Relaxed structures from a DFT study of an O vacancy near the interface of Al2O3 on 4H-SiC(0001)

They can include metastable forms and reference structures, such as a clean host or a free molecule. Learned potentials proposed many of the starting structures, and made any amorphous part.

A periodic cell (Al100C150H8O161Si150, charge +1, net moment 1 μB), relaxed in HSE06:
569
Lattice="10.6706 11.0892 0 -11.5242 11.0892 0 0.2194 0.2714 24.2736" pbc="T T T"
C -3.359 11.877 0.13
C 7.74 11.879 0.122
C -0.787 3.075 0.227
C -3.799 3.738 0.218
C -4.626 6.647 0.23
C 0.424 8.199 0.211
C -5.526 9.62 0.184
C 5.578 9.619 0.183
C -1.21 14.161 0.226
C -4.219 14.828 0.219
C -7.251 15.519 0.181
C 3.841 15.518 0.183
C -5.048 17.737 0.229
C 0.002 19.29 0.207
C -2.851 19.995 0.246
C 0.045 0.086 0.287
C -7.682 7.507 0.283
C 3.42 7.506 0.275
C -2.432 8.904 0.257
C -8.521 10.472 0.281
C 2.577 10.469 0.274
C -0.382 11.17 0.293
C -6.361 12.6 0.322
C 4.735 12.597 0.322
C 2.204 2.329 0.369
C 1.278 5.225 0.363
C -1.649 5.97 0.43
C 1.775 13.415 0.377
C 0.85 16.316 0.366
C -2.074 17.059 0.431
Si -2.504 2.513 0.797
Si -6.372 6.181 0.773
Si 4.73 6.183 0.772
Si -4.216 8.393 0.795
Si 6.887 8.393 0.793
Si -5.051 11.346 0.811
Si 6.047 11.346 0.808
Si -2.928 13.601 0.799
Si 0.448 1.835 0.884
Si -3.379 5.44 0.907
Si 1.693 7.006 0.866
Si -7.188 9.201 0.909
Si 3.912 9.2 0.904
Si -10.235 9.893 0.886
Si 0.863 9.889 0.888
Si -2.108 10.672 0.862
Si 8.991 10.674 0.855
Si 0.021 12.919 0.89
Si 5.167 14.349 0.851
Si -5.925 14.352 0.851
Si -3.803 16.53 0.911
Si 1.265 18.093 0.872
Si 2.625 4.047 1.001
Si -1.195 7.691 0.993
Si -8.045 12.155 0.989
Si 3.052 12.151 0.989
Si 2.195 15.134 1.006
Si -1.62 18.781 0.988
Si -0.402 4.733 1.058
Si -0.829 15.82 1.058
C -2.506 2.514 2.727
C -6.371 6.216 2.708
C 4.729 6.218 2.71
C -4.199 8.431 2.714
C 6.901 8.431 2.715
C -5.063 11.379 2.728
C 6.035 11.378 2.727
C -2.933 13.603 2.73
C 0.483 1.798 2.778
C 2.61 4.019 2.848
C -3.373 5.463 2.791
C 1.743 6.96 2.774
C -1.223 7.699 2.846
C -7.216 9.197 2.78
C 3.884 9.197 2.779
C -10.193 9.918 2.776
C 0.907 9.917 2.779
C -2.082 10.66 2.759
C 9.014 10.661 2.754
C -8.06 12.142 2.831
C 3.038 12.139 2.833
C 0.055 12.885 2.783
C 5.167 14.35 2.754
C -5.929 14.352 2.755
C -3.8 16.553 2.796
C 1.312 18.048 2.776
C -1.652 18.788 2.843
C -0.386 4.735 2.887
C 2.181 15.107 2.851
C -0.815 15.822 2.888
Si -1.235 1.296 3.393
Si -2.108 4.226 3.433
Si -5.087 4.988 3.388
Si 3.04 5.753 3.417
Si -2.944 7.196 3.406
Si -5.918 7.939 3.355
Si 5.18 7.941 3.36
Si -8.92 8.682 3.408
Si 2.181 8.684 3.412
Si -0.805 9.434 3.42
Si -3.789 10.155 3.378
Si 7.309 10.154 3.378
Si -6.76 10.903 3.412
Si 4.338 10.903 3.416
Si -9.776 11.64 3.417
Si 1.321 11.639 3.422
Si -1.663 12.385 3.398
Si -4.639 13.11 3.368
Si 6.458 13.109 3.367
Si -7.618 13.873 3.436
Si 3.478 13.871 3.437
Si -2.536 15.316 3.438
Si -5.513 16.078 3.394
Si 2.611 16.841 3.417
Si -3.371 18.286 3.411
Si -1.234 20.522 3.416
Si 0.904 3.505 3.461
Si 0.055 6.472 3.462
Si 0.475 14.592 3.465
Si -0.376 17.559 3.463
C -1.23 1.295 5.294
C 0.91 3.504 5.336
C -2.092 4.237 5.319
C 3.042 5.738 5.311
C 0.056 6.467 5.338
C -2.94 7.203 5.297
C -5.921 7.938 5.262
C 5.175 7.943 5.273
C 2.186 8.682 5.306
C -0.802 9.434 5.307
C -3.792 10.156 5.279
C 7.307 10.156 5.279
C -6.774 10.899 5.297
C 4.325 10.902 5.303
C -9.769 11.637 5.304
C 1.328 11.639 5.31
C -1.66 12.386 5.299
C -4.647 13.113 5.278
C 6.454 13.112 5.276
C -7.626 13.862 5.318
C 3.471 13.861 5.318
C 0.479 14.593 5.339
C -2.523 15.328 5.324
C -5.509 16.079 5.294
C 5.592 16.077 5.284
C 2.612 16.825 5.309
C -0.377 17.554 5.338
C -3.37 18.293 5.306
C 1.756 19.767 5.299
C -1.232 20.52 5.303
Si 0.478 1.778 5.933
Si 2.618 4.008 5.938
Si -0.38 4.737 5.944
Si -3.371 5.48 5.92
Si 4.748 6.226 5.928
Si 1.763 6.961 5.947
Si -1.233 7.705 5.927
Si -4.221 8.434 5.911
Si 6.875 8.437 5.922
Si -7.199 9.167 5.906
Si 3.898 9.175 5.923
Si 0.907 9.913 5.933
Si -2.09 10.659 5.919
Si 9.008 10.659 5.917
Si -5.069 11.389 5.912
Si 6.033 11.389 5.916
Si -8.057 12.132 5.918
Si 3.04 12.133 5.926
Si 0.048 12.867 5.94
Si -2.951 13.607 5.932
Si 8.151 13.604 5.927
Si -5.916 14.353 5.924
Si 5.184 14.353 5.916
Si 2.189 15.096 5.938
Si -0.81 15.825 5.948
Si -3.801 16.569 5.931
Si 4.323 17.311 5.916
Si 1.331 18.047 5.942
Si -1.662 18.794 5.932
Si 0.477 20.998 5.92
C 0.486 1.777 7.819
C 2.619 4.004 7.825
C -0.376 4.737 7.828
C -3.357 5.486 7.8
C 4.75 6.226 7.819
C 1.763 6.953 7.832
C -1.229 7.708 7.805
C -4.222 8.432 7.797
C 6.874 8.44 7.814
C -7.201 9.162 7.795
C 3.894 9.178 7.821
C 0.911 9.906 7.817
C -2.092 10.66 7.805
C 9.009 10.66 7.804
C -5.081 11.385 7.8
C 6.027 11.387 7.805
C -8.059 12.128 7.801
C 3.041 12.135 7.809
C 0.052 12.866 7.824
C -2.958 13.61 7.824
C 8.151 13.606 7.819
C -5.916 14.355 7.816
C 5.19 14.356 7.803
C 2.19 15.091 7.823
C -0.809 15.824 7.832
C -3.791 16.575 7.816
C 4.327 17.307 7.803
C 1.329 18.036 7.827
C -1.659 18.798 7.814
C 0.481 20.989 7.803
Si -0.809 3.005 8.434
Si -1.656 5.989 8.442
Si -4.634 6.707 8.445
Si -2.519 8.932 8.434
Si 8.58 8.938 8.445
Si -5.497 9.655 8.44
Si -8.48 10.396 8.412
Si -0.375 11.133 8.435
Si -3.386 11.879 8.439
Si 7.722 11.878 8.448
Si -6.353 12.626 8.428
Si 4.755 12.629 8.423
Si -9.324 13.365 8.44
Si 1.766 13.365 8.447
Si -1.246 14.09 8.441
Si 6.89 14.868 8.449
Si -7.195 15.588 8.445
Si 3.905 15.581 8.433
Si -2.086 17.076 8.45
Si 3.041 18.527 8.434
Si -0.798 22.221 8.419
Si 1.333 5.228 8.461
Si 3.468 7.455 8.458
Si 0.476 8.181 8.453
Si 5.6 9.668 8.463
Si 2.613 10.416 8.452
Si -4.22 14.867 8.47
Si 0.902 16.31 8.46
Si -5.064 17.804 8.461
Si 0.049 19.268 8.452
C -0.814 2.99 10.321
C -1.637 6.007 10.314
C -4.628 6.7 10.331
C 0.485 8.171 10.35
C -2.524 8.939 10.312
C 8.581 8.952 10.329
C -5.508 9.642 10.34
C -8.475 10.385 10.298
C -0.373 11.12 10.318
C -3.415 11.873 10.335
C -6.367 12.629 10.314
C 4.759 12.643 10.295
C -1.264 14.076 10.322
C -7.198 15.584 10.339
C 3.908 15.571 10.327
C -2.067 17.098 10.323
C -5.057 17.805 10.348
C 3.031 18.508 10.322
C -0.784 22.208 10.304
C 1.333 5.211 10.368
C 3.46 7.455 10.356
C 5.592 9.667 10.373
C 2.612 10.432 10.356
C 7.71 11.874 10.356
C -9.311 13.364 10.36
C 1.771 13.371 10.357
C -4.225 14.89 10.395
C 6.905 14.891 10.36
C 0.9 16.292 10.369
C 0.063 19.262 10.367
Si 0.488 1.763 10.866
Si -0.403 4.736 10.941
Si 4.764 6.227 10.947
Si -7.208 9.126 10.914
Si -2.105 10.659 10.901
Si 9.021 10.663 10.931
Si -8.052 12.092 10.918
Si 0.044 12.854 10.902
Si -2.986 13.596 10.905
Si 8.137 13.604 10.898
Si 5.208 14.357 10.912
Si 2.206 15.091 10.941
Si -0.841 15.814 10.944
Si 4.342 17.3 10.929
Si 0.505 20.985 10.904
Si 2.632 4.013 10.955
Si -3.307 5.544 11.028
Si 1.758 6.931 10.967
Si -1.238 7.729 10.959
Si -4.219 8.416 10.984
Si 6.878 8.434 11.001
Si 3.881 9.18 10.959
Si 0.909 9.892 10.952
Si -5.128 11.369 10.959
Si 5.988 11.395 10.986
Si 3.068 12.161 10.954
Si -5.935 14.35 10.954
Si -3.741 16.643 11.042
Si 1.335 18.004 10.959
Si -1.665 18.821 10.966
H 0.564 1.67 12.354
H 4.733 6.201 12.438
H 0.075 12.806 12.376
H 4.305 17.282 12.42
O -0.523 4.669 12.522
O -2.039 10.739 12.536
O -0.958 15.748 12.526
O 2.768 4.062 12.635
O 1.847 6.897 12.634
O -1.352 7.909 12.614
O -4.188 8.285 12.583
O 6.932 8.322 12.601
O -7.3 9.15 12.566
O 3.765 9.287 12.611
O 0.896 9.709 12.599
O 9.18 10.756 12.576
O -5.377 11.399 12.585
O 5.782 11.473 12.625
O -8.075 11.953 12.62
O 3.226 12.262 12.631
O -3.125 13.542 12.567
O 8.024 13.579 12.556
O -6.013 14.24 12.62
O 5.212 14.284 12.584
O 2.378 15.105 12.624
O 1.415 17.967 12.622
O -1.752 19.03 12.618
O 0.576 20.947 12.595
O -3.098 5.707 12.659
O -3.517 16.835 12.666
Al -6.775 10.67 13.437
Al -2.991 7.423 13.547
Al 4.257 10.862 13.487
Al 3.64 13.994 13.537
Al -3.38 18.555 13.542
Al -1.75 4.084 13.638
Al 2.036 8.532 13.67
Al -0.962 9.451 13.686
Al 6.518 13.417 13.724
Al -7.669 14.026 13.711
Al -2.174 15.176 13.656
Al 1.6 19.499 13.704
Al -1.299 20.536 13.742
Al -9.644 11.35 13.833
Al -2.004 12.132 13.751
Al 9.257 12.107 13.805
Al -4.675 13.489 13.764
Al 2.55 5.496 13.916
Al 2.146 16.46 13.94
O -0.719 2.616 14.098
O -1.222 13.693 14.129
O -0.675 11.119 14.431
O -0.738 22.265 14.365
O -8.355 10.135 14.496
O -9.307 13.046 14.506
O -3.347 3.744 14.594
O -2.416 8.901 14.613
O 2.737 10.146 14.607
O -3.619 12.132 14.593
O 7.623 12.094 14.607
O -6.437 13.046 14.645
O 4.735 13.021 14.624
O -3.806 14.889 14.583
O -2.8 20.074 14.63
O 2.877 7.137 14.729
O 3.53 15.461 14.729
O 2.466 18.135 14.731
O 0.015 19.671 14.711
O 3.913 4.465 14.768
O 0.486 8.849 14.782
O 1.269 4.615 14.946
Al 1.048 10.988 14.872
O 1.559 12.701 14.885
Al 0.759 2.866 14.991
Al 0.26 13.836 15.047
O 0.852 15.589 14.951
O -1.331 5.191 15.051
O -5.935 10.407 15.115
O -1.74 16.284 15.057
O -3.466 6.81 15.233
O 5.165 10.491 15.152
O -3.837 17.943 15.224
Al -3.143 5.126 15.712
Al -3.537 16.251 15.711
Al -4.433 11.178 15.777
Al 6.721 11.185 15.77
Al 0.131 5.516 15.973
Al -7.332 9.655 16.022
Al -0.264 16.516 15.976
Al 3.828 9.623 16.07
Al -2.959 8.384 16.218
Al 4.349 12.448 16.241
Al -3.37 19.488 16.213
Al -6.794 12.498 16.26
Al -7.091 15.521 16.447
Al 4.033 15.463 16.417
Al 2.826 7.187 16.488
Al 2.423 18.242 16.486
Al -0.07 19.568 16.523
O -0.063 2.436 16.575
O 0.955 6.922 16.602
Al 0.363 8.647 16.617
O 0.565 10.665 16.642
O -0.591 13.469 16.634
O 0.591 17.908 16.649
O -8.901 8.946 16.715
O 4.528 8.011 16.822
O -5.312 15.476 16.777
O 5.819 15.463 16.761
O -6.66 8.055 16.876
O 2.311 8.899 16.864
O -3.739 10.023 16.897
O 7.371 10.008 16.895
O -5.14 12.478 16.894
O 6.016 12.482 16.881
O -7.672 11.143 16.962
O 3.488 11.124 17.041
O 3.647 13.846 17.129
O -7.503 13.886 17.138
O -1.801 19.532 17.119
O -1.41 8.457 17.157
O -2.208 5.081 17.312
O 3.236 5.564 17.289
O -2.64 16.159 17.317
O 2.847 16.611 17.259
O 0.345 4.734 17.645
Al -0.204 12.033 17.572
O -0.078 15.766 17.639
Al 0.2 1.1 17.701
Al -1.048 3.601 17.703
O -3.839 7.453 17.702
Al -4.679 14.049 17.699
Al 6.44 14.041 17.706
O -4.235 18.539 17.701
Al -9.232 10.429 17.813
Al -1.493 14.648 17.755
Al 1.924 10.453 17.859
O -3.003 13.719 18.099
O 8.138 13.743 18.116
Al -5.495 7.798 18.215
Al 5.625 7.781 18.203
O -9.65 12.16 18.319
Al 1.876 5.18 18.432
Al -2.475 6.494 18.355
O 1.414 12.193 18.374
Al 1.458 16.253 18.403
Al -2.894 17.568 18.361
O -1.455 11.225 18.549
O 9.624 11.2 18.516
O 0.571 9.058 18.631
Al -8.236 13.206 18.59
Al 2.855 13.196 18.566
O 0.148 20.172 18.58
Al -3.969 10.318 18.685
Al 7.115 10.304 18.676
O -5.548 9.49 18.896
O 5.536 9.483 18.886
Al -1.206 9.071 18.988
Al -1.633 20.185 18.951
O -0.356 2.491 19.11
O 2.368 3.548 19.21
O -0.893 13.698 19.236
O 1.955 14.641 19.195
O -8.38 9.94 19.256
O -1.295 7.242 19.423
O 2.682 10.01 19.364
Al -2.38 12.55 19.41
Al 8.697 12.52 19.396
O -5.37 14.55 19.365
O 5.737 14.554 19.363
O -1.708 18.342 19.406
O -5.759 6.473 19.52
O 5.359 6.462 19.518
O 6.947 11.896 19.529
O -6.929 12.266 19.472
O 4.173 12.279 19.485
O -2.912 9.306 19.62
O 8.182 9.293 19.6
O -4.162 11.907 19.554
O 1.683 6.434 19.699
Al -6.802 10.455 19.67
Al 4.3 10.466 19.679
O 1.269 17.524 19.666
O -2.985 5.525 19.758
Al 1.776 8.428 19.845
O -3.394 16.607 19.767
Al 1.343 19.517 19.831
Al -4.64 5.129 19.948
Al -5.052 16.208 19.953
Al 1.017 2.842 20.14
Al 0.587 13.926 20.11
Al -5.599 13.132 20.454
Al 5.461 13.159 20.471
O -7.752 8.126 20.639
O 3.381 8.132 20.604
Al -1.688 6.299 20.926
Al -2.091 17.39 20.919
O -1.332 20.812 20.934
O -0.894 9.7 20.969
O -9.995 12.452 21.035
Al -6.687 6.896 21.073
Al 4.422 6.893 21.068
O 1.082 12.459 21.051
O 0.628 4.181 21.181
O -1.916 12.246 21.209
O 9.196 12.281 21.184
O 0.253 15.269 21.19
Al 1.486 5.815 21.437
Al -2.589 9.194 21.42
Al 8.515 9.189 21.4
O -6.613 10.322 21.435
O 4.51 10.325 21.442
Al 1.078 16.899 21.421
O 1.367 9.074 21.533
Al -0.379 11.355 21.504
Al 10.726 11.354 21.498
O 0.924 20.23 21.507
O 3.413 5.468 21.607
O -7.104 13.637 21.605
O 3.979 13.65 21.614
O 2.986 16.56 21.608
O -0.095 6.841 21.741
O -2.833 7.407 21.716
O -0.49 17.95 21.717
O -3.24 18.493 21.713
O -4.667 5.152 21.783
O -4.319 13.433 21.793
O 6.767 13.429 21.787
O -5.077 16.238 21.786
O -5.387 7.88 21.863
O 5.731 7.878 21.856
O -1.874 4.699 22.014
Al 3.026 9.328 22.048
O -3.845 10.364 21.971
O 7.271 10.367 21.96
O -2.273 15.793 22.016
Al -8.089 9.329 22.063
Al -8.531 12.529 22.14
Al 2.543 12.531 22.141
Al -3.273 12.034 22.391
Al 7.831 12.04 22.379
Al -3.46 3.961 22.526
Al -0.018 8.527 22.535
Al -5.362 9.6 22.492
Al 5.754 9.598 22.491
Al -3.863 15.051 22.526
Al -0.432 19.619 22.533
Al -4.226 6.79 22.576
Al -7.581 15.154 22.623
Al 3.501 15.156 22.63
Al -4.637 17.877 22.574
Al -0.286 4.227 22.748
Al -0.683 15.3 22.74
O 2.755 10.96 23.047
O -7.586 8.05 23.147
O 3.532 8.048 23.136
O -1.747 9.148 23.133
O -8.344 10.962 23.055
O -11.15 11.46 23.146
O -2.159 20.241 23.119
O 2.61 2.815 23.186
O 1.215 5.255 23.222
O -0.042 11.438 23.154
O 2.173 13.904 23.195
O 0.791 16.356 23.225
H -6.165 12.868 23.502
H 4.928 12.863 23.502
H -1.379 6.293 23.616
H -1.807 17.373 23.617
